Relaxed structures from a DFT study of HexSH adsorbed on W(110), with half a layer of O in threefold hollows (2×1)

They can include metastable forms and reference structures, such as a clean host or a free molecule. Learned potentials proposed many of the starting structures, and made any amorphous part.

A slab (C6H14O8SW64), relaxed in r2SCAN+rVV10 with the first 32 atoms held:
93
Lattice="10.9511 0 0 -3.6504 10.3248 0 0 0 32" pbc="T T F"
W 0.913 1.291 5
W 3.65 1.291 5
W 6.388 1.291 5
W 9.126 1.291 5
W 0 3.872 5
W 2.738 3.872 5
W 5.476 3.872 5
W 8.213 3.872 5
W -0.913 6.453 5
W 1.825 6.453 5
W 4.563 6.453 5
W 7.301 6.453 5
W -1.825 9.034 5
W 0.913 9.034 5
W 3.65 9.034 5
W 6.388 9.034 5
W 0 0 7.235
W 2.738 0 7.235
W 5.476 0 7.235
W 8.213 0 7.235
W -0.913 2.581 7.235
W 1.825 2.581 7.235
W 4.563 2.581 7.235
W 7.301 2.581 7.235
W -1.825 5.162 7.235
W 0.913 5.162 7.235
W 3.65 5.162 7.235
W 6.388 5.162 7.235
W -2.738 7.744 7.235
W 0 7.744 7.235
W 2.738 7.744 7.235
W 5.476 7.744 7.235
W 2.719 3.878 9.448
W 0.899 1.3 9.5
W 3.627 1.296 9.453
W 6.381 1.3 9.495
W 9.109 1.304 9.462
W -0.02 3.89 9.51
W 5.461 3.876 9.489
W 8.191 3.891 9.48
W -0.91 6.47 9.495
W 1.811 6.465 9.455
W 4.563 6.455 9.498
W 7.29 6.456 9.484
W -1.834 9.047 9.494
W 3.641 9.043 9.497
W 6.369 9.045 9.456
W 0.899 9.055 9.454
W 4.454 2.661 11.637
W 8.121 7.859 11.641
W 5.376 0.081 11.66
W 10.852 0.083 11.671
W 7.301 2.544 11.707
W 1.836 2.551 11.711
W 9.945 2.667 11.678
W 0.945 5.137 11.708
W 3.556 5.248 11.653
W 9.055 5.231 11.745
W 0.018 7.714 11.701
W 5.487 7.727 11.718
W 2.649 7.83 11.654
W -0.902 10.297 11.713
W 4.58 10.3 11.713
W 6.399 5.158 11.787
O 1.332 0.902 12.866
O 6.813 0.897 12.861
O 5.861 3.406 12.87
O 0.441 3.478 12.873
O -0.356 6.098 12.897
O 4.926 6.088 12.878
O -1.379 8.642 12.866
O 4.074 8.658 12.861
S 7.833 5.35 13.836
H 3.628 2.643 14.54
H 7.837 6.498 14.557
H 4.319 0.22 14.741
H 7.835 3.177 14.741
H 2.618 0.45 15.147
H 5.967 2.115 15.133
H 5.239 4.545 15.063
C 7.98 4.147 15.222
C 3.636 0.691 15.457
C 3.868 2.193 15.516
H 9.019 4.221 15.546
C 5.301 2.551 15.885
C 5.535 4.054 15.996
H 3.174 2.652 16.23
C 6.98 4.416 16.335
H 3.818 0.227 16.43
H 7.054 5.466 16.638
H 5.556 2.075 16.841
H 4.886 4.461 16.777
H 7.31 3.831 17.202

A slab (C6H14O8SW64), relaxed in r2SCAN+rVV10 with the first 32 atoms held:
93
Lattice="10.9511 0 0 -3.6504 10.3248 0 0 0 32" pbc="T T F"
W 0.913 1.291 5
W 3.65 1.291 5
W 6.388 1.291 5
W 9.126 1.291 5
W 0 3.872 5
W 2.738 3.872 5
W 5.476 3.872 5
W 8.213 3.872 5
W -0.913 6.453 5
W 1.825 6.453 5
W 4.563 6.453 5
W 7.301 6.453 5
W -1.825 9.034 5
W 0.913 9.034 5
W 3.65 9.034 5
W 6.388 9.034 5
W 0 0 7.235
W 2.738 0 7.235
W 5.476 0 7.235
W 8.213 0 7.235
W -0.913 2.581 7.235
W 1.825 2.581 7.235
W 4.563 2.581 7.235
W 7.301 2.581 7.235
W -1.825 5.162 7.235
W 0.913 5.162 7.235
W 3.65 5.162 7.235
W 6.388 5.162 7.235
W -2.738 7.744 7.235
W 0 7.744 7.235
W 2.738 7.744 7.235
W 5.476 7.744 7.235
W 0.899 1.301 9.5
W 3.628 1.297 9.453
W 6.381 1.3 9.497
W 9.109 1.304 9.463
W -0.02 3.89 9.511
W 2.72 3.877 9.45
W 5.461 3.875 9.489
W 8.19 3.891 9.483
W -0.911 6.469 9.495
W 1.812 6.463 9.455
W 4.562 6.454 9.499
W 7.288 6.455 9.483
W -1.834 9.047 9.49
W 3.642 9.043 9.497
W 6.369 9.045 9.454
W 0.899 9.055 9.453
W 4.461 2.665 11.64
W 8.119 7.858 11.634
W 5.375 0.079 11.664
W 10.855 0.082 11.669
W 7.3 2.542 11.714
W 1.84 2.551 11.713
W 9.948 2.663 11.678
W 0.947 5.136 11.706
W 3.561 5.248 11.659
W 9.054 5.231 11.742
W 0.019 7.715 11.694
W 5.487 7.725 11.717
W 2.648 7.829 11.652
W -0.902 10.299 11.707
W 4.581 10.299 11.712
W 6.404 5.158 11.799
O 1.334 0.899 12.866
O 6.814 0.893 12.857
O 5.857 3.394 12.885
O 0.439 3.478 12.871
O -0.362 6.097 12.889
O 4.931 6.094 12.888
O -1.371 8.645 12.86
O 4.075 8.656 12.862
S 7.795 5.318 13.835
H 7.595 4.236 14.638
H 7.97 7.539 14.613
H 1.217 7.205 14.745
H 0.978 9.724 14.669
C 7.626 6.627 15.106
H -0.993 8.246 15.142
H 2.595 9.233 15.175
H -0.719 5.72 15.305
H 6.554 6.712 15.296
C 1.542 9.214 15.46
C 1.029 7.794 15.652
C -0.463 7.753 15.963
C -1.003 6.34 16.163
C 8.432 6.297 16.354
H 1.422 9.806 16.372
H 1.589 7.299 16.454
H 8.118 5.319 16.733
H -0.665 8.348 16.864
H -0.529 5.891 17.041
H 8.135 7.026 17.117

A slab (C6H14O8SW64), relaxed in r2SCAN+rVV10 with the first 32 atoms held:
93
Lattice="10.9511 0 0 -3.6504 10.3248 0 0 0 32" pbc="T T F"
W 0.913 1.291 5
W 3.65 1.291 5
W 6.388 1.291 5
W 9.126 1.291 5
W 0 3.872 5
W 2.738 3.872 5
W 5.476 3.872 5
W 8.213 3.872 5
W -0.913 6.453 5
W 1.825 6.453 5
W 4.563 6.453 5
W 7.301 6.453 5
W -1.825 9.034 5
W 0.913 9.034 5
W 3.65 9.034 5
W 6.388 9.034 5
W 0 0 7.235
W 2.738 0 7.235
W 5.476 0 7.235
W 8.213 0 7.235
W -0.913 2.581 7.235
W 1.825 2.581 7.235
W 4.563 2.581 7.235
W 7.301 2.581 7.235
W -1.825 5.162 7.235
W 0.913 5.162 7.235
W 3.65 5.162 7.235
W 6.388 5.162 7.235
W -2.738 7.744 7.235
W 0 7.744 7.235
W 2.738 7.744 7.235
W 5.476 7.744 7.235
W 0.899 1.301 9.5
W 3.628 1.297 9.453
W 6.381 1.3 9.497
W 9.109 1.304 9.463
W -0.02 3.891 9.511
W 2.72 3.877 9.45
W 5.461 3.875 9.489
W 8.19 3.892 9.483
W -0.912 6.469 9.496
W 1.812 6.464 9.455
W 4.562 6.454 9.499
W 7.288 6.455 9.483
W -1.834 9.047 9.49
W 3.641 9.043 9.497
W 6.369 9.045 9.454
W 0.899 9.055 9.453
W 4.461 2.665 11.639
W 8.118 7.858 11.634
W 5.375 0.079 11.663
W 10.855 0.083 11.669
W 7.301 2.543 11.715
W 1.84 2.551 11.713
W 9.948 2.663 11.678
W 0.948 5.136 11.706
W 3.561 5.248 11.659
W 9.054 5.233 11.743
W 0.019 7.715 11.694
W 5.486 7.726 11.717
W 2.648 7.829 11.653
W -0.903 10.299 11.706
W 4.581 10.3 11.712
W 6.404 5.159 11.798
O 1.335 0.899 12.866
O 6.815 0.894 12.857
O 5.857 3.395 12.885
O 0.439 3.479 12.87
O -0.362 6.096 12.888
O 4.931 6.094 12.888
O -1.371 8.645 12.859
O 4.075 8.657 12.863
S 7.79 5.325 13.837
H 7.582 4.245 14.642
H 7.898 7.556 14.597
H 1.105 7.428 14.703
H 0.781 9.933 14.665
C 7.584 6.639 15.099
H 2.426 9.495 15.13
H -1.128 8.387 15.186
H -0.732 5.863 15.287
H 6.51 6.692 15.288
C 1.38 9.435 15.437
C 0.922 7.996 15.624
C -0.557 7.894 15.979
C -1.038 6.457 16.156
C 8.402 6.347 16.349
H 1.525 7.509 16.401
H 1.26 10.013 16.358
H 8.13 5.357 16.731
H -0.752 8.458 16.9
H -0.541 6.012 17.024
H 8.073 7.064 17.111

A slab (C6H14O8SW64), relaxed in r2SCAN+rVV10 with the first 32 atoms held:
93
Lattice="10.9511 0 0 -3.6504 10.3248 0 0 0 32" pbc="T T F"
W 0.913 1.291 5
W 3.65 1.291 5
W 6.388 1.291 5
W 9.126 1.291 5
W 0 3.872 5
W 2.738 3.872 5
W 5.476 3.872 5
W 8.213 3.872 5
W -0.913 6.453 5
W 1.825 6.453 5
W 4.563 6.453 5
W 7.301 6.453 5
W -1.825 9.034 5
W 0.913 9.034 5
W 3.65 9.034 5
W 6.388 9.034 5
W 0 0 7.235
W 2.738 0 7.235
W 5.476 0 7.235
W 8.213 0 7.235
W -0.913 2.581 7.235
W 1.825 2.581 7.235
W 4.563 2.581 7.235
W 7.301 2.581 7.235
W -1.825 5.162 7.235
W 0.913 5.162 7.235
W 3.65 5.162 7.235
W 6.388 5.162 7.235
W -2.738 7.744 7.235
W 0 7.744 7.235
W 2.738 7.744 7.235
W 5.476 7.744 7.235
W 8.196 3.877 9.449
W 0.905 1.3 9.495
W 3.634 1.305 9.461
W 6.375 1.299 9.5
W 9.104 1.295 9.454
W -0.014 3.876 9.491
W 2.716 3.891 9.48
W 5.455 3.891 9.51
W -0.912 6.455 9.499
W 1.815 6.455 9.484
W 4.566 6.471 9.495
W 7.288 6.465 9.456
W -1.834 9.043 9.497
W 0.894 9.045 9.454
W 3.643 9.046 9.493
W 6.375 9.055 9.455
W 9.933 2.66 11.641
W 2.647 7.858 11.638
W 5.377 0.083 11.667
W 10.853 0.081 11.663
W 1.823 2.546 11.708
W 7.315 2.55 11.71
W 4.469 2.667 11.675
W 6.421 5.138 11.706
W 3.579 5.231 11.746
W 9.033 5.247 11.655
W 0.013 7.727 11.715
W 5.494 7.714 11.702
W 8.125 7.831 11.654
W -0.895 10.302 11.708
W 4.576 10.296 11.714
W 0.923 5.158 11.791
O 1.344 0.898 12.861
O 6.81 0.899 12.867
O 0.379 3.406 12.878
O 5.923 3.477 12.871
O -0.55 6.092 12.876
O 5.122 6.098 12.898
O 4.094 8.64 12.867
O -1.396 8.66 12.86
S 2.362 5.343 13.844
H 2.245 3.152 14.646
H 2.415 6.476 14.587
H 5.19 1.68 14.915
H 4.665 4.079 14.883
H 0.382 9.143 14.916
H 2.113 9.505 14.88
H 3.473 1.329 15.018
C 2.533 4.074 15.155
C 1.256 9.347 15.541
C 4.373 1.501 15.624
C 3.948 4.022 15.708
H 1.777 4.298 15.911
H 1.453 8.454 16.141
H 4.119 4.901 16.336
C 4.672 0.24 16.427
C 4.203 2.737 16.503
H 3.843 0.044 17.116
H 5.556 0.416 17.05
H 5.117 2.876 17.089
H 3.396 2.575 17.229

A slab (C6H14O8SW64), relaxed in r2SCAN+rVV10 with the first 32 atoms held:
93
Lattice="10.9511 0 0 -3.6504 10.3248 0 0 0 32" pbc="T T F"
W 0.913 1.291 5
W 3.65 1.291 5
W 6.388 1.291 5
W 9.126 1.291 5
W 0 3.872 5
W 2.738 3.872 5
W 5.476 3.872 5
W 8.213 3.872 5
W -0.913 6.453 5
W 1.825 6.453 5
W 4.563 6.453 5
W 7.301 6.453 5
W -1.825 9.034 5
W 0.913 9.034 5
W 3.65 9.034 5
W 6.388 9.034 5
W 0 0 7.235
W 2.738 0 7.235
W 5.476 0 7.235
W 8.213 0 7.235
W -0.913 2.581 7.235
W 1.825 2.581 7.235
W 4.563 2.581 7.235
W 7.301 2.581 7.235
W -1.825 5.162 7.235
W 0.913 5.162 7.235
W 3.65 5.162 7.235
W 6.388 5.162 7.235
W -2.738 7.744 7.235
W 0 7.744 7.235
W 2.738 7.744 7.235
W 5.476 7.744 7.235
W 9.112 1.307 9.446
W 8.196 3.877 9.442
W 7.281 6.466 9.45
W 0.905 1.297 9.494
W 3.637 1.302 9.463
W 6.376 1.303 9.499
W -0.012 3.875 9.482
W 2.716 3.884 9.478
W 5.455 3.882 9.507
W -0.915 6.459 9.492
W 1.814 6.463 9.485
W 4.548 6.475 9.52
W -1.833 9.044 9.497
W 0.904 9.043 9.465
W 3.651 9.056 9.491
W 6.371 9.053 9.453
W 9.939 2.678 11.64
W 9.012 5.239 11.641
W 5.379 0.066 11.671
W 10.857 0.094 11.652
W 7.315 2.549 11.702
W 1.807 2.559 11.708
W 4.47 2.665 11.695
W 0.874 5.149 11.745
W 6.414 5.132 11.695
W 3.571 5.229 11.743
W -0.024 7.742 11.709
W 5.483 7.71 11.706
W 2.614 7.835 11.723
W 8.101 7.833 11.653
W -0.894 10.308 11.719
W 4.576 10.29 11.699
O -0.585 6.096 12.845
O 1.33 0.886 12.864
O 6.812 0.898 12.851
O 0.41 3.453 12.883
H 3.325 3.533 12.87
O 5.959 3.471 12.875
O 5.127 6.074 12.901
O -1.43 8.663 12.856
O 4.152 8.696 12.888
S 2.319 6.231 13.573
H 2.875 1.578 14.735
H 5.405 1.376 14.919
H 1.737 3.819 15.006
H 4.186 5.841 15.031
H 4.248 3.611 15.153
C 3.189 6.235 15.221
H 0.917 10.226 15.403
H 3.265 7.298 15.46
C 4.719 0.953 15.658
C 3.403 1.716 15.685
C 3.588 3.209 15.933
C 2.264 3.963 15.957
C 2.394 5.455 16.25
H 1.402 5.904 16.358
H 2.742 1.3 16.453
H 5.22 0.994 16.629
H 1.616 3.519 16.72
H 4.115 3.362 16.884
H 2.908 5.596 17.209

A slab (C6H14O8SW64), relaxed in rev-vdW-DF2 with the first 32 atoms held:
93
Lattice="10.9873 0 0 -3.6624 10.3589 0 0 0 32.1056" pbc="T T F"
W 0.916 1.295 5.017
W 3.662 1.295 5.017
W 6.409 1.295 5.017
W 9.156 1.295 5.017
W 0 3.885 5.017
W 2.747 3.885 5.017
W 5.494 3.885 5.017
W 8.24 3.885 5.017
W -0.916 6.474 5.017
W 1.831 6.474 5.017
W 4.578 6.474 5.017
W 7.325 6.474 5.017
W -1.831 9.064 5.017
W 0.916 9.064 5.017
W 3.662 9.064 5.017
W 6.409 9.064 5.017
W 0 0 7.259
W 2.747 0 7.259
W 5.494 0 7.259
W 8.24 0 7.259
W -0.916 2.59 7.259
W 1.831 2.59 7.259
W 4.578 2.59 7.259
W 7.325 2.59 7.259
W -1.831 5.179 7.259
W 0.916 5.179 7.259
W 3.662 5.179 7.259
W 6.409 5.179 7.259
W -2.747 7.77 7.259
W 0 7.77 7.259
W 2.747 7.77 7.259
W 5.494 7.77 7.259
W 0.9 1.304 9.53
W 3.638 1.302 9.481
W 6.401 1.304 9.523
W 9.138 1.309 9.491
W -0.022 3.904 9.54
W 2.727 3.892 9.478
W 5.48 3.89 9.52
W 8.218 3.904 9.507
W -0.913 6.491 9.523
W 1.816 6.487 9.484
W 4.578 6.476 9.529
W 7.314 6.477 9.513
W -1.84 9.077 9.522
W 0.901 9.086 9.482
W 3.653 9.072 9.527
W 6.39 9.076 9.485
W 5.388 0.087 11.696
W 10.883 0.09 11.71
W 1.836 2.562 11.743
W 7.318 2.557 11.738
W 4.463 2.672 11.675
W 9.973 2.68 11.715
W 0.942 5.156 11.741
W 3.561 5.271 11.691
W 0.012 7.743 11.733
W 2.653 7.862 11.69
W 8.145 7.89 11.677
W -0.911 10.334 11.743
W 4.589 10.338 11.746
W 6.412 5.176 11.82
W 9.083 5.254 11.776
W 5.502 7.755 11.752
O 1.341 0.907 12.912
O 6.838 0.904 12.905
O 5.876 3.423 12.913
O 0.443 3.492 12.918
O -0.358 6.122 12.941
O 4.943 6.108 12.925
O -1.382 8.673 12.91
O 4.091 8.688 12.906
S 7.865 5.361 13.884
H 7.902 6.52 14.611
H 3.716 2.548 14.658
H 4.46 0.124 14.83
H 7.942 3.172 14.789
H 6.09 2.063 15.203
H 5.3 4.489 15.166
H 2.751 0.326 15.277
C 8.066 4.151 15.276
C 3.78 0.584 15.568
C 3.987 2.094 15.633
H 9.117 4.256 15.583
C 5.424 2.483 15.977
C 5.63 3.994 16.096
H 3.294 2.537 16.37
C 7.076 4.39 16.408
H 3.991 0.112 16.541
H 7.129 5.449 16.718
H 5.713 2.002 16.931
H 4.981 4.384 16.899
H 7.439 3.807 17.275

A slab (C6H14O8SW64), relaxed in vdW-DF2 with the first 32 atoms held:
93
Lattice="11.2424 0 0 -3.7475 10.5994 0 0 0 32.8512" pbc="T T F"
W 0.937 1.325 5.133
W 3.747 1.325 5.133
W 6.558 1.325 5.133
W 9.369 1.325 5.133
W 0 3.975 5.133
W 2.811 3.975 5.133
W 5.622 3.975 5.133
W 8.431 3.975 5.133
W -0.937 6.625 5.133
W 1.873 6.625 5.133
W 4.684 6.625 5.133
W 7.495 6.625 5.133
W -1.874 9.274 5.133
W 0.937 9.274 5.133
W 3.747 9.274 5.133
W 6.558 9.274 5.133
W 0 0 7.427
W 2.811 0 7.427
W 5.622 0 7.427
W 8.431 0 7.427
W -0.937 2.65 7.427
W 1.873 2.65 7.427
W 4.684 2.65 7.427
W 7.495 2.65 7.427
W -1.874 5.299 7.427
W 0.937 5.299 7.427
W 3.747 5.299 7.427
W 6.558 5.299 7.427
W -2.811 7.95 7.427
W 0 7.95 7.427
W 2.811 7.95 7.427
W 5.622 7.95 7.427
W 3.726 1.343 9.711
W 6.55 1.335 9.746
W 9.351 1.334 9.709
W 2.789 3.986 9.708
W 5.614 3.983 9.748
W 8.421 3.993 9.721
W 1.856 6.639 9.706
W 4.679 6.635 9.747
W 7.493 6.632 9.722
W 0.921 9.299 9.701
W 6.54 9.287 9.708
W 0.924 1.335 9.756
W -0.021 3.997 9.765
W -0.939 6.638 9.758
W -1.879 9.289 9.751
W 3.74 9.283 9.751
W 5.503 0.093 11.964
W 11.127 0.09 11.983
W 1.892 2.617 12.03
W 7.508 2.608 12.004
W 4.555 2.734 11.973
W 10.183 2.733 11.973
W 0.963 5.268 12.017
W 6.543 5.257 11.997
W 3.613 5.391 11.969
W 0.033 7.922 12.005
W 5.654 7.917 12.023
W 2.706 8.046 11.964
W 8.324 8.047 11.959
W -0.914 10.571 12.024
W 4.716 10.564 12.023
W 9.214 5.347 12.107
O 1.37 0.917 13.195
O 7.001 0.912 13.179
O 0.437 3.566 13.199
O 6.064 3.555 13.186
O 5.123 6.212 13.178
O -0.366 6.285 13.212
O -1.422 8.867 13.181
O 4.189 8.867 13.182
S 8.47 5.351 14.739
H 8.491 2.952 14.965
H 4.686 0.108 15.16
H -1.702 6.046 15.19
H 4.35 2.634 15.406
H 6.651 1.766 15.593
C 8.843 3.732 15.639
H 9.927 3.661 15.71
H 3.073 0.521 15.753
C 4.138 0.554 15.997
H 6.2 4.243 16.174
C 4.614 1.997 16.259
C 6.135 2.096 16.5
C 6.592 3.517 16.896
H 0.561 10.519 16.872
C 8.129 3.672 16.999
H 4.077 2.405 17.124
H 6.423 1.395 17.295
H 8.548 2.818 17.547
H 8.383 4.565 17.579
H 6.148 3.776 17.863

A slab (C6H14O8SW64), relaxed in rev-vdW-DF2 with the first 32 atoms held:
93
Lattice="10.9873 0 0 -3.6624 10.3589 0 0 0 32.1056" pbc="T T F"
W 0.916 1.295 5.017
W 3.662 1.295 5.017
W 6.409 1.295 5.017
W 9.156 1.295 5.017
W 0 3.885 5.017
W 2.747 3.885 5.017
W 5.494 3.885 5.017
W 8.24 3.885 5.017
W -0.916 6.474 5.017
W 1.831 6.474 5.017
W 4.578 6.474 5.017
W 7.325 6.474 5.017
W -1.831 9.064 5.017
W 0.916 9.064 5.017
W 3.662 9.064 5.017
W 6.409 9.064 5.017
W 0 0 7.259
W 2.747 0 7.259
W 5.494 0 7.259
W 8.24 0 7.259
W -0.916 2.59 7.259
W 1.831 2.59 7.259
W 4.578 2.59 7.259
W 7.325 2.59 7.259
W -1.831 5.179 7.259
W 0.916 5.179 7.259
W 3.662 5.179 7.259
W 6.409 5.179 7.259
W -2.747 7.77 7.259
W 0 7.77 7.259
W 2.747 7.77 7.259
W 5.494 7.77 7.259
W 0.907 1.301 9.523
W 3.648 1.307 9.491
W 6.394 1.308 9.53
W 9.141 1.313 9.475
W -0.012 3.888 9.513
W 2.724 3.897 9.505
W 5.472 3.895 9.534
W 8.222 3.892 9.472
W -0.918 6.48 9.522
W 1.821 6.486 9.514
W 4.562 6.496 9.546
W 7.304 6.489 9.479
W -1.84 9.074 9.526
W 0.906 9.074 9.494
W 3.661 9.086 9.52
W 6.391 9.085 9.482
W 5.392 0.072 11.709
W 10.887 0.103 11.69
W 1.806 2.571 11.741
W 7.334 2.562 11.735
W 4.484 2.677 11.729
W 9.966 2.692 11.681
W 6.429 5.153 11.727
W 9.036 5.264 11.68
W 5.493 7.739 11.737
W -0.032 7.771 11.74
W 8.121 7.866 11.69
W 4.584 10.329 11.731
W 0.872 5.169 11.779
W 3.583 5.25 11.774
W 2.616 7.866 11.764
W -0.904 10.346 11.751
O 1.337 0.895 12.909
O 6.835 0.905 12.897
O 0.409 3.47 12.928
O 5.98 3.486 12.92
H 3.334 3.551 12.908
O -0.584 6.119 12.892
O 5.144 6.099 12.943
O -1.433 8.694 12.9
O 4.165 8.729 12.932
S 2.326 6.247 13.618
H 2.943 1.52 14.823
H 1.772 3.79 15.048
H 5.475 1.307 15.085
H 4.213 5.826 15.074
H 4.295 3.581 15.237
C 3.212 6.227 15.275
H 3.295 7.295 15.523
H 0.948 10.204 15.61
C 4.763 0.915 15.828
C 3.444 1.683 15.793
C 3.619 3.185 16.017
C 2.29 3.941 16.013
C 2.412 5.441 16.3
H 1.41 5.888 16.404
H 2.753 1.279 16.555
H 5.241 0.991 16.818
H 1.625 3.498 16.774
H 4.134 3.356 16.982
H 2.921 5.588 17.272

A slab (C6H14O8SW64), relaxed in vdW-DF2 with the first 32 atoms held:
93
Lattice="11.2424 0 0 -3.7475 10.5994 0 0 0 32.8512" pbc="T T F"
W 0.937 1.325 5.133
W 3.747 1.325 5.133
W 6.558 1.325 5.133
W 9.369 1.325 5.133
W 0 3.975 5.133
W 2.811 3.975 5.133
W 5.622 3.975 5.133
W 8.431 3.975 5.133
W -0.937 6.625 5.133
W 1.873 6.625 5.133
W 4.684 6.625 5.133
W 7.495 6.625 5.133
W -1.874 9.274 5.133
W 0.937 9.274 5.133
W 3.747 9.274 5.133
W 6.558 9.274 5.133
W 0 0 7.427
W 2.811 0 7.427
W 5.622 0 7.427
W 8.431 0 7.427
W -0.937 2.65 7.427
W 1.873 2.65 7.427
W 4.684 2.65 7.427
W 7.495 2.65 7.427
W -1.874 5.299 7.427
W 0.937 5.299 7.427
W 3.747 5.299 7.427
W 6.558 5.299 7.427
W -2.811 7.95 7.427
W 0 7.95 7.427
W 2.811 7.95 7.427
W 5.622 7.95 7.427
W 0.934 1.331 9.749
W 3.737 1.334 9.715
W 9.354 1.344 9.694
W -0.008 3.982 9.736
W 2.793 3.987 9.725
W 8.412 3.982 9.691
W -0.937 6.631 9.743
W 1.869 6.639 9.738
W 7.475 6.639 9.699
W -1.88 9.284 9.75
W 0.929 9.283 9.716
W 3.748 9.298 9.75
W 6.541 9.299 9.701
W 6.543 1.338 9.757
W 5.596 3.989 9.768
W 4.67 6.65 9.777
W 9.236 5.378 11.95
W 5.514 0.071 11.984
W 11.13 0.094 11.963
W 1.854 2.605 11.997
W 7.526 2.611 12.009
W 10.179 2.744 11.95
W 4.575 2.761 12.021
W 0.905 5.262 12.032
W 6.598 5.269 12.004
W -0.007 7.932 12.012
W 5.641 7.914 12.011
W 8.303 8.049 11.957
W -0.898 10.575 12.029
W 4.711 10.562 12.01
W 3.633 5.354 12.073
W 2.668 8.038 12.051
O 1.37 0.902 13.181
O 6.987 0.911 13.178
O 0.426 3.531 13.191
O 6.155 3.558 13.202
O -0.585 6.233 13.16
O 5.289 6.25 13.221
O -1.456 8.876 13.173
O 4.27 8.931 13.211
H 3.665 3.813 13.277
S 2.41 6.417 14.02
H 2.931 1.677 15.301
H 5.463 1.321 15.41
H 4.403 5.973 15.384
H 4.413 3.676 15.637
H 1.889 4.008 15.584
C 3.441 6.409 15.638
H 3.572 7.469 15.857
H 0.809 10.516 15.988
C 4.781 0.969 16.189
C 3.493 1.814 16.232
C 3.763 3.318 16.445
C 2.467 4.154 16.505
C 2.685 5.666 16.745
H 1.719 6.154 16.912
H 2.841 1.447 17.034
H 5.316 1.02 17.142
H 1.837 3.772 17.316
H 4.326 3.458 17.378
H 3.268 5.805 17.666
